Relaxed surfaces of Mg2SnPbO6 (R-3)

Miller indices refer to the conventional cell with roughly a = 5.4 Å, c = 28.5 Å. A slab's termination, or an adsorbate's site, needn't be the most stable one. Unless it was free, the lattice is the bulk crystal's, which may come from another functional.

A (0001) slab (8 Mg, 24 O, 4 Pb and 4 Sn atoms), relaxed in r2SCAN+rVV10:
40
Lattice="5.3397 0 0 -2.6699 4.6243 0 0 0 32.6345" pbc="T T F"
Mg 0 0 7.769
O 0.925 1.636 8.042
O -1.716 3.006 8.042
O 0.791 4.607 8.042
Sn 2.67 1.541 9.03
Pb 0 3.083 9.391
O 1.843 0.173 10.414
O 4.268 1.51 10.414
O 1.898 2.942 10.414
Mg 0 0 11.324
Mg 2.67 1.541 11.939
O 3.788 0.07 12.803
O 0.836 1.309 12.803
O 3.385 3.245 12.803
Pb 0 3.083 13.612
Sn 0 0 14.291
O -0.784 1.655 15.16
O 1.629 3.118 15.16
O -0.845 4.476 15.16
Mg 2.67 1.541 16.009
Mg 0 3.083 16.625
O 3.515 0.148 17.475
O 1.041 1.506 17.475
O 3.454 2.97 17.475
Sn 0 0 18.344
Pb 2.67 1.541 19.023
O -0.716 1.379 19.831
O 1.833 3.315 19.831
O -1.118 4.555 19.831
Mg 0 3.083 20.696
Mg 0 0 21.311
O 0.772 1.683 22.22
O -1.598 3.115 22.22
O 0.827 4.451 22.22
Pb 2.67 1.541 23.244
Sn 0 3.083 23.605
O 1.879 0.017 24.593
O 4.386 1.619 24.593
O 1.745 2.989 24.593
Mg 0 0 24.866

A (01-18) slab (16 Mg, 48 O, 8 Pb and 8 Sn atoms), relaxed in r2SCAN+rVV10:
80
Lattice="5.3397 0 0 0 15.5175 0 0 0 25.7072" pbc="T T F"
O 1.122 3.347 7.236
O 1 10.861 7.246
O 3.339 2.063 8.128
O 3.491 9.7 8.147
O 1.935 13.845 8.114
O 1.947 6.041 8.195
Pb 2.544 11.81 8.258
Sn 2.526 4.135 8.425
Mg 2.584 0.232 8.563
Mg 2.578 7.947 8.605
Pb 5.278 2.512 8.71
Sn 5.283 10.243 8.826
O 4.401 4.552 9.047
Mg 0.147 6.255 9.044
O 4.493 12.238 9.05
Mg 0.147 14.006 8.994
O 0.692 8.336 9.129
O 0.739 0.538 9.18
O 1.496 11.124 10.043
O 3.815 15.046 9.966
O 1.555 3.451 10.076
O 3.734 7.189 10.082
O 4.525 2.285 10.908
O 4.493 10.104 10.86
O 0.693 13.917 10.939
O 0.823 6.108 10.97
Sn 5.319 0.456 11.181
Mg 5.335 12.003 11.242
Mg 0.004 4.207 11.298
Pb 5.322 8.207 11.267
Mg 2.634 10.454 11.615
Pb 2.668 14.295 11.613
Mg 2.653 2.692 11.654
Sn 2.67 6.535 11.697
O 1.819 0.819 11.952
O 3.453 4.69 11.987
O 1.946 8.54 11.981
O 3.487 12.391 12.037
O 1.126 11.371 12.815
O 4.284 15.296 12.794
O 1.056 3.492 12.913
O 4.214 7.418 12.892
O 1.853 6.397 13.67
O 3.394 10.248 13.727
O 1.887 14.098 13.721
O 3.52 2.452 13.755
Sn 2.669 12.254 14.011
Mg 2.687 0.579 14.054
Pb 2.672 4.493 14.095
Mg 2.706 8.335 14.092
Pb 0.018 10.581 14.44
Mg 5.336 14.581 14.409
Sn 0.021 2.815 14.526
Mg 0.005 6.785 14.465
O 4.517 12.681 14.738
O 0.814 0.986 14.799
O 4.647 4.872 14.768
O 0.847 8.684 14.847
O 1.606 11.599 15.626
O 3.785 15.338 15.631
O 1.524 3.743 15.741
O 3.844 7.664 15.665
O 4.6 2.733 16.527
O 4.648 10.452 16.578
Mg 5.193 4.782 16.714
O 0.846 6.551 16.658
Mg 5.193 12.534 16.663
O 0.938 14.236 16.661
Sn 0.057 8.545 16.881
Pb 0.062 0.759 16.997
Mg 2.756 3.039 17.145
Mg 2.762 10.842 17.102
Sn 2.814 14.654 17.282
Pb 2.796 6.979 17.449
O 3.393 12.747 17.512
O 2.001 1.208 17.579
O 3.405 4.944 17.593
O 1.849 9.088 17.561
O 4.34 7.927 18.461
O 4.217 15.442 18.472

A (0001) slab (12 Mg, 36 O, 6 Pb and 6 Sn atoms), relaxed in r2SCAN+rVV10 with the first 22 atoms held:
60
Lattice="5.3397 0 0 -2.6699 4.6243 0 0 0 42.0538" pbc="T T F"
Mg 2.67 1.541 16.005
Mg 0 3.083 16.629
O 3.518 0.146 17.476
O 1.037 1.505 17.476
O 3.455 2.974 17.476
Sn 0 0 18.358
Pb 2.67 1.541 19.009
O -0.726 1.376 19.841
O 1.841 3.308 19.841
O -1.115 4.565 19.841
Mg 0 3.083 20.718
Mg 0 0 21.336
O 0.726 1.707 22.213
O -1.555 3.142 22.213
O 0.829 4.4 22.213
Pb 2.67 1.541 23.045
Sn 0 3.083 23.695
O 1.885 0.109 24.578
O 4.303 1.578 24.578
O 1.821 2.937 24.578
Mg 0 0 25.424
Mg 2.67 1.541 26.049
Mg 0 0 7.772
O 0.926 1.635 8.044
O -1.716 3.005 8.044
O 0.791 4.608 8.044
Sn 2.67 1.541 9.033
Pb 0 3.083 9.393
O 1.843 0.173 10.416
O 4.268 1.51 10.416
O 1.898 2.942 10.416
Mg 0 0 11.327
Mg 2.67 1.541 11.941
O 3.787 0.07 12.806
O 0.837 1.309 12.806
O 3.385 3.245 12.806
Pb 0 3.083 13.613
Sn 0 0 14.294
O -0.784 1.655 15.16
O 1.629 3.118 15.16
O -0.844 4.476 15.16
O 0.784 1.428 26.894
O -1.826 3.231 26.894
O 1.041 4.59 26.894
Sn 0 3.083 27.76
Pb 0 0 28.441
O -0.837 1.774 29.248
O 1.552 3.013 29.248
O -0.715 4.462 29.248
Mg 2.67 1.541 30.113
Mg 0 3.083 30.727
O 3.442 0.141 31.638
O 1.071 1.573 31.638
O 3.497 2.91 31.638
Pb 0 0 32.661
Sn 2.67 1.541 33.021
O 1.716 0.078 34.01
O 4.414 1.447 34.01
O 1.879 3.099 34.01
Mg 0 3.083 34.282
